Relaxed structures: P63mc CdS(0001)A on R-3m Bi2Se3(0001)

4 cells of CdS(0001)A on 4 of Bi2Se3(0001), with [1-210] along [1-210]; the film is strained by +0.0% and +0.0% in the plane and +0.0% along its normal. The learned potential PET-MAD placed the film on the substrate, for up to three pairs of terminations. DFT then relaxed up to 6 Å on each side of the interface, with the rest of the substrate held and the rest of the film rigid, and the same atoms of each slab alone.

The strained slab of P63mc CdS(0001)A alone (28 Cd and 28 S atoms), relaxed in r2SCAN+rVV10:
56
Lattice="8.2951 0 0 -4.1476 7.1838 0 0 0 34.56" pbc="T T F"
Cd 0.133 2.314 6.627
Cd 3.996 2.321 6.629
Cd -2.094 6.149 6.623
S 6.211 3.592 6.731
S 2.061 3.813 6.684
S 0.166 7.079 6.674
S 3.942 7.079 6.675
Cd 2.059 3.644 9.204
Cd 0.034 7.148 9.195
Cd 4.077 7.148 9.195
Cd 6.207 3.589 9.312
S 0.003 2.377 10.076
S 4.114 2.377 10.075
S -2.092 6.008 10.075
S 2.055 5.983 10.138
Cd -0.024 2.385 12.624
Cd 4.124 2.385 12.624
Cd -2.098 5.977 12.624
Cd 2.05 5.977 12.624
S 2.05 3.582 13.464
S 6.197 3.582 13.464
S -0.024 7.174 13.464
S 4.124 7.174 13.464
Cd 2.05 3.582 16.006
Cd 6.197 3.582 16.006
Cd -0.024 7.174 16.006
Cd 4.124 7.174 16.006
S -0.024 2.385 16.846
S 4.124 2.385 16.846
S -2.098 5.977 16.846
S 2.05 5.977 16.846
Cd -0.024 2.385 19.388
Cd 4.124 2.385 19.388
Cd -2.098 5.977 19.388
Cd 2.05 5.977 19.388
S 2.05 3.582 20.228
S 6.197 3.582 20.228
S -0.024 7.174 20.228
S 4.124 7.174 20.228
Cd 2.05 3.582 22.769
Cd 6.197 3.582 22.769
Cd -0.024 7.174 22.769
Cd 4.124 7.174 22.769
S 4.123 2.377 23.53
S -2.092 5.982 23.531
S 2.043 5.981 23.532
S -0.023 2.385 23.737
Cd 4.127 2.179 26.035
Cd -1.928 6.074 26.036
Cd 1.874 6.069 26.038
Cd -0.026 2.376 26.345
S 2.132 3.622 26.971
S 6.118 3.625 26.965
S 4.12 7.068 26.984
S -0.027 7.169 27.156
Cd 4.125 4.767 27.937

The interface (24 Bi, 28 Cd, 28 S and 36 Se atoms), relaxed in r2SCAN+rVV10:
116
Lattice="8.2951 0 0 -4.1476 7.1838 0 0 0 64" pbc="T T F"
Se 0.008 0.007 6.853
Se 4.156 0.007 6.853
Se -2.066 3.599 6.853
Se 2.082 3.599 6.853
Bi 2.08 1.204 8.391
Bi 6.228 1.204 8.391
Bi 0.006 4.795 8.391
Bi 4.154 4.795 8.391
Se 0.005 2.398 10.328
Se 4.153 2.398 10.328
Se -2.069 5.99 10.328
Se 2.079 5.99 10.328
Bi 0 0 12.247
Bi 4.148 0 12.247
Bi -2.074 3.592 12.247
Bi 2.074 3.592 12.247
Se 2.074 1.197 13.806
Se 6.221 1.197 13.806
Se 0 4.789 13.806
Se 4.148 4.789 13.806
Se 0 2.395 16.552
Se 4.148 2.395 16.552
Se -2.074 5.986 16.552
Se 2.074 5.986 16.552
Bi 0 0 18.111
Bi 4.148 0 18.111
Bi -2.074 3.592 18.111
Bi 2.074 3.592 18.111
Se 2.074 1.197 20.047
Se 6.221 1.197 20.047
Se 0 4.789 20.047
Se 4.148 4.789 20.047
Bi 0 2.395 21.982
Bi 4.148 2.395 21.982
Bi -2.074 5.986 21.982
Bi 2.074 5.986 21.982
Se 0 0 23.541
Se 4.148 0 23.541
Se -2.074 3.592 23.541
Se 2.074 3.592 23.541
Se 2.074 1.197 26.287
Se 6.221 1.197 26.287
Se 0 4.789 26.287
Se 4.148 4.789 26.287
Bi 0 2.395 27.846
Bi 4.148 2.395 27.846
Bi -2.074 5.986 27.846
Bi 2.074 5.986 27.846
Se -1.956 3.652 29.621
Se -4.138 7.166 29.8
Se 4.048 0.012 29.878
Se 2.001 3.515 29.862
Bi 1.864 0.978 31.607
Bi 5.822 1.563 31.797
Bi 4.214 4.264 31.79
Bi 0.054 4.791 31.834
Se -0.222 2.363 33.309
Se -2.258 5.766 33.272
Se 2.028 6.011 33.32
Se 4.064 1.094 33.886
S 3.011 3.253 33.912
Cd 1.942 6.649 35.916
Cd -2.001 6.655 35.906
Cd 0.012 2.961 35.956
Cd 4.109 3.208 36.258
S 6.168 1.859 36.829
S -0.041 5.341 36.822
S 2.046 1.805 36.91
S 4.121 5.637 36.853
Cd 2.024 1.828 39.425
Cd 6.194 1.831 39.367
Cd -0.04 5.427 39.368
Cd 4.112 5.445 39.381
S -0.035 3.034 40.221
S 4.113 3.034 40.221
S -2.109 6.626 40.221
S 2.039 6.626 40.221
Cd -0.035 3.034 42.763
Cd 4.113 3.034 42.763
Cd -2.109 6.626 42.763
Cd 2.039 6.626 42.763
S 2.039 1.836 43.603
S 6.186 1.836 43.603
S -0.035 5.428 43.603
S 4.112 5.428 43.603
Cd 2.039 1.836 46.145
Cd 6.186 1.836 46.145
Cd -0.035 5.428 46.145
Cd 4.112 5.428 46.145
S -0.035 3.034 46.985
S 4.113 3.034 46.985
S -2.109 6.626 46.985
S 2.039 6.626 46.985
Cd -0.035 3.034 49.527
Cd 4.113 3.034 49.527
Cd -2.109 6.626 49.527
Cd 2.039 6.626 49.527
S 2.039 1.836 50.367
S 6.186 1.836 50.367
S -0.035 5.428 50.367
S 4.112 5.428 50.367
Cd 2.021 1.847 52.908
Cd 6.187 1.845 52.908
Cd -0.044 5.422 52.907
Cd 4.103 5.432 52.908
S -0.043 3.038 53.691
S 4.105 3.044 53.746
S -2.123 6.627 53.743
S 2.035 6.626 53.745
Cd 4.097 2.591 56.237
Cd -1.735 6.85 56.232
Cd 1.634 6.853 56.236
Cd -0.047 3.036 56.255
S 1.978 1.863 57.216
S 6.22 1.869 57.213
S -0.052 5.375 57.218

The strained slab of P63mc CdS(0001)A alone (28 Cd and 28 S atoms), relaxed in r2SCAN+rVV10:
56
Lattice="8.2951 0 0 -4.1476 7.1838 0 0 0 36" pbc="T T F"
S 2.097 4.208 6.535
Cd 0.234 3.133 8.011
Cd 3.958 3.134 8.008
Cd 2.098 6.357 8.01
S 6.24 1.815 8.607
Cd -2.046 6.604 9.035
S 2.095 1.827 9.203
S 0.036 5.398 9.207
S 4.162 5.402 9.2
Cd 6.233 1.81 11.304
Cd 2.086 1.838 11.71
Cd 0.038 5.386 11.714
Cd 4.134 5.386 11.707
S 0.014 3.006 12.449
S 4.162 3.006 12.449
S -2.059 6.597 12.449
S 2.088 6.597 12.449
Cd 0.014 3.006 14.991
Cd 4.162 3.006 14.991
Cd -2.059 6.597 14.991
Cd 2.088 6.597 14.991
S 2.088 1.808 15.831
S 6.236 1.808 15.831
S 0.014 5.4 15.831
S 4.162 5.4 15.831
Cd 2.088 1.808 18.372
Cd 6.236 1.808 18.372
Cd 0.014 5.4 18.372
Cd 4.162 5.4 18.372
S 0.014 3.006 19.212
S 4.162 3.006 19.212
S -2.059 6.597 19.212
S 2.088 6.597 19.212
Cd 0.014 3.006 21.754
Cd 4.162 3.006 21.754
Cd -2.059 6.597 21.754
Cd 2.088 6.597 21.754
S 2.088 1.808 22.594
S 6.236 1.808 22.594
S 0.014 5.4 22.594
S 4.162 5.4 22.594
Cd 2.071 1.819 25.135
Cd 6.237 1.817 25.136
Cd 0.005 5.394 25.135
Cd 4.152 5.404 25.135
S 0.006 3.01 25.919
S 4.154 3.016 25.974
S -2.074 6.599 25.97
S 2.084 6.598 25.972
Cd 4.146 2.563 28.464
Cd 0.002 3.008 28.483
Cd -1.685 6.822 28.46
Cd 1.684 6.825 28.463
S 2.027 1.835 29.443
S 6.269 1.841 29.441
S -0.002 5.347 29.446
